Relaxed crystal structures

Y3Mg2AlSi2O12 (I41/acd), relaxed in r2SCAN:
{"group": "I4_1/acd", "origin": 2, "cell": {"a": 12.068, "c": 12.148}, "sites": [["Y", "8b", 0, 0.25, 0.125], ["Y", "16e", 0.1241, 0, 0.25], ["Mg", "16c", 0, 0, 0], ["Al", "8a", 0, 0.25, 0.375], ["Si", "16e", 0.3746, 0, 0.25], ["O", "32g", 0.9605, 0.0512, 0.1585], ["O", "32g", 0.1596, 0.9617, 0.0542], ["O", "32g", 0.0588, 0.1556, 0.9719]]}

Mg2SiO4 (Imma), relaxed in r2SCAN:
{"group": "Imma", "cell": {"a": 5.693, "b": 11.424, "c": 8.235}, "sites": [["Mg", "4a", 0, 0, 0], ["Mg", "4e", 0, 0.25, 0.9714], ["Mg", "8g", 0.25, 0.1276, 0.25], ["Si", "8h", 0, 0.1197, 0.617], ["O", "4e", 0, 0.25, 0.2176], ["O", "4e", 0, 0.25, 0.7177], ["O", "8h", 0, 0.9905, 0.2551], ["O", "16j", 0.2607, 0.1227, 0.9927]]}

Mg3Si4O10(OH)2 (P-1), relaxed in r2SCAN:
{"group": "P-1", "cell": {"a": 5.287, "b": 5.293, "c": 9.532, "alpha": 86.06, "beta": 98.92, "gamma": 120.04}, "sites": [["Mg", "1a", 0, 0, 0], ["Mg", "2i", 0.3332, 0.6668, 1], ["Si", "2i", 0.7505, 0.0066, 0.2884], ["Si", "2i", 0.0841, 0.6732, 0.2885], ["O", "2i", 0.0343, 0.6693, 0.1161], ["O", "2i", 0.3654, 0.3357, 0.1111], ["O", "2i", 0.7002, 0.0029, 0.1161], ["O", "2i", 0.9565, 0.8637, 0.346], ["O", "2i", 0.4343, 0.819, 0.347], ["O", "2i", 0.9116, 0.3411, 0.3464], ["H", "2i", 0.3938, 0.3365, 0.213]]}
